Relaxed surfaces of RuRe5N2 (Pmc21)

Miller indices refer to the conventional cell with roughly a = 7.1 Å, b = 5.6 Å, c = 4.8 Å. A slab's termination, or an adsorbate's site, needn't be the most stable one. Unless it was free, the lattice is the bulk crystal's, which may come from another functional.

A (100) slab with N2 beyond the crystal's formula (N10Re20Ru4), relaxed in r2SCAN:
34
Lattice="4.8456 0 0 0 5.5957 0 0 0 28.771" pbc="T T F"
N 2.412 3.545 7.541
N 2.382 0.652 7.574
N 0.023 2.095 7.551
Re 3.249 2.096 8.622
Re 0.799 3.536 8.644
Re 0.774 0.653 8.66
Re 3.264 4.89 8.651
Ru 2.415 0.685 10.837
Re 0.026 2.09 10.838
Re 2.423 3.524 10.837
Ru 4.843 4.895 10.873
Re 0.805 0.693 12.971
Re 3.232 2.099 12.953
Re 0.814 3.496 12.971
Re 3.232 4.904 12.965
N 2.415 0.697 14.385
N 4.842 2.094 14.385
N 2.425 3.503 14.385
N 0.002 4.893 14.385
Re 0.805 0.693 15.8
Re 3.232 2.099 15.818
Re 0.814 3.496 15.8
Re 3.232 4.904 15.806
Ru 2.415 0.685 17.934
Re 0.026 2.09 17.933
Re 2.423 3.524 17.933
Ru 4.843 4.895 17.898
Re 0.774 0.653 20.111
Re 3.249 2.096 20.149
Re 0.799 3.536 20.127
Re 3.264 4.89 20.12
N 2.382 0.652 21.197
N 0.023 2.095 21.22
N 2.412 3.545 21.23

A (100) slab with N6 beyond the crystal's formula (N22Re40Ru8), relaxed in r2SCAN:
70
Lattice="4.8456 0 0 0 11.1913 0 0 0 28.771" pbc="T T F"
N 0.009 2.003 7.513
N 2.433 3.469 7.466
N 0.016 4.893 7.508
N 2.416 6.309 7.512
N 0.011 7.776 7.505
N 2.413 9.156 7.544
N 2.392 0.632 7.572
Re 3.239 2.08 8.633
Re 0.813 3.475 8.59
Re 3.224 4.886 8.591
Re 0.794 6.309 8.604
Re 3.243 7.716 8.626
Re 0.782 0.654 8.661
Re 0.8 9.128 8.651
Re 3.259 10.486 8.677
Re 2.424 3.52 10.835
Ru 4.843 4.894 10.823
Ru 2.417 6.289 10.821
Re 0.016 7.687 10.848
Ru 2.406 0.687 10.86
Re 0.016 2.081 10.854
Re 2.418 9.113 10.86
Ru 0 10.494 10.891
Re 0.803 0.694 12.976
Re 3.232 2.105 12.956
Re 0.815 3.501 12.963
Re 3.23 4.905 12.961
Re 0.805 6.285 12.964
Re 3.231 7.684 12.957
Re 0.81 9.088 12.973
Re 3.23 10.497 12.969
N 2.417 0.7 14.385
N 4.845 2.099 14.385
N 2.432 3.504 14.385
N 0 4.894 14.385
N 2.418 6.29 14.385
N 4.844 7.682 14.385
N 2.424 9.092 14.385
N 4.841 10.487 14.385
Re 0.803 0.694 15.795
Re 3.232 2.105 15.815
Re 0.815 3.501 15.808
Re 3.23 4.905 15.81
Re 0.805 6.285 15.807
Re 3.231 7.684 15.814
Re 0.81 9.088 15.798
Re 3.23 10.497 15.802
Ru 2.406 0.687 17.911
Re 0.016 2.081 17.917
Re 2.424 3.52 17.936
Ru 4.843 4.894 17.948
Ru 2.417 6.289 17.949
Re 0.016 7.687 17.923
Re 2.418 9.113 17.911
Ru 0 10.494 17.88
Re 0.782 0.654 20.11
Re 3.239 2.08 20.138
Re 3.243 7.716 20.145
Re 0.8 9.128 20.12
Re 3.259 10.486 20.094
Re 0.813 3.475 20.181
Re 3.224 4.886 20.18
Re 0.794 6.309 20.167
N 2.392 0.632 21.199
N 2.413 9.156 21.226
N 0.009 2.003 21.258
N 2.433 3.469 21.305
N 0.016 4.893 21.263
N 2.416 6.309 21.259
N 0.011 7.776 21.266

A (100) slab with N2 beyond the crystal's formula (N18Re40Ru8), relaxed in r2SCAN:
66
Lattice="7.4021 0 0 1.058 7.3261 0 0 0 28.771" pbc="T T F"
N 4.333 0.519 7.567
N 1.569 1.39 7.579
N 1.057 4.113 7.566
N 5.815 4.922 7.564
N 3.125 5.923 7.582
Re 3.202 1.733 8.635
Re 4.778 6.247 8.602
Re 2.05 7.181 8.648
Re 5.826 0.784 8.705
Re 0.486 2.578 8.663
Re 5.291 3.496 8.725
Re 2.649 4.385 8.662
Re 7.423 5.357 8.659
Re 4.257 0.466 10.83
Re 1.605 1.363 10.824
Re 1.07 4.13 10.84
Re 5.813 5.004 10.844
Ru 3.153 5.965 10.822
Ru 6.332 2.297 10.869
Ru 3.7 3.218 10.86
Ru 7.914 6.878 10.859
Re 5.816 0.77 12.97
Re 3.174 1.68 12.963
Re 0.534 2.595 12.961
Re 5.28 3.511 12.977
Re 2.646 4.433 12.967
Re 7.404 5.341 12.969
Re 4.754 6.261 12.954
Re 2.109 7.175 12.962
N 4.23 0.462 14.385
N 1.592 1.37 14.385
N 6.342 2.296 14.385
N 3.701 3.211 14.385
N 1.058 4.12 14.385
N 5.809 5.045 14.385
N 3.162 5.956 14.385
N 7.927 6.871 14.385
Re 5.816 0.77 15.801
Re 3.174 1.68 15.808
Re 0.534 2.595 15.81
Re 5.28 3.511 15.794
Re 2.646 4.433 15.804
Re 7.404 5.341 15.802
Re 4.754 6.261 15.817
Re 2.109 7.175 15.809
Re 4.257 0.466 17.941
Re 1.605 1.363 17.947
Ru 6.332 2.297 17.901
Ru 3.7 3.218 17.911
Re 1.07 4.13 17.931
Re 5.813 5.004 17.927
Ru 3.153 5.965 17.949
Ru 7.914 6.878 17.912
Re 5.291 3.496 20.046
Re 5.826 0.784 20.066
Re 3.202 1.733 20.136
Re 0.486 2.578 20.108
Re 2.649 4.385 20.109
Re 7.423 5.357 20.112
Re 2.05 7.181 20.123
Re 4.778 6.247 20.169
N 4.333 0.519 21.204
N 1.569 1.39 21.192
N 1.057 4.113 21.205
N 5.815 4.922 21.207
N 3.125 5.923 21.189

A (100) slab with N4 beyond the crystal's formula (N12Re20Ru4), relaxed in r2SCAN:
36
Lattice="4.8456 0 0 0 5.5957 0 0 0 28.771" pbc="T T F"
N 2.412 0.702 7.506
N 0.009 2.1 7.468
N 2.432 3.496 7.468
N 4.835 4.894 7.506
Re 0.798 0.7 8.61
Re 3.244 2.104 8.605
Re 0.821 3.492 8.605
Re 3.221 4.896 8.61
Ru 2.417 0.7 10.841
Ru 4.84 4.896 10.841
Re 0.004 2.079 10.852
Re 2.426 3.516 10.852
Re 0.804 0.689 12.965
Re 3.234 2.098 12.963
Re 0.811 3.498 12.963
Re 3.227 4.906 12.965
N 2.417 0.7 14.385
N 0.004 2.092 14.385
N 2.427 3.504 14.385
N 4.84 4.896 14.385
Re 0.804 0.689 15.806
Re 3.234 2.098 15.808
Re 0.811 3.498 15.808
Re 3.227 4.906 15.806
Ru 2.417 0.7 17.93
Re 0.004 2.079 17.919
Re 2.426 3.516 17.919
Ru 4.84 4.896 17.93
Re 0.798 0.7 20.161
Re 3.244 2.104 20.166
Re 0.821 3.492 20.166
Re 3.221 4.896 20.161
N 2.412 0.702 21.265
N 0.009 2.1 21.303
N 2.432 3.496 21.303
N 4.835 4.894 21.265
